Relaxed crystal structures

ReAl2 (P6222), relaxed in r2SCAN:
{"group": "P6_222", "cell": {"a": 4.732, "c": 6.642}, "sites": [["Re", "3c", 0.5, 0, 0], ["Al", "6i", 0.1672, 0.3344, 0]]}

TcAl2 (P6222), relaxed in r2SCAN:
{"group": "P6_222", "cell": {"a": 4.716, "c": 6.655}, "sites": [["Tc", "3c", 0.5, 0, 0], ["Al", "6i", 0.169, 0.338, 0]]}

HfPd2 (P6222), relaxed in r2SCAN:
{"group": "P6_222", "cell": {"a": 4.943, "c": 7.12}, "sites": [["Hf", "3c", 0.5, 0, 0], ["Pd", "6i", 0.1666, 0.3332, 0]]}

ReSi2 (P6222), relaxed in r2SCAN:
{"group": "P6_222", "cell": {"a": 4.482, "c": 6.772}, "sites": [["Re", "3c", 0.5, 0, 0], ["Si", "6i", 0.167, 0.334, 0]]}

HfAu2 (P6222), relaxed in r2SCAN:
{"group": "P6_222", "cell": {"a": 4.972, "c": 7.822}, "sites": [["Hf", "3c", 0.5, 0, 0], ["Au", "6i", 0.1655, 0.331, 0]]}
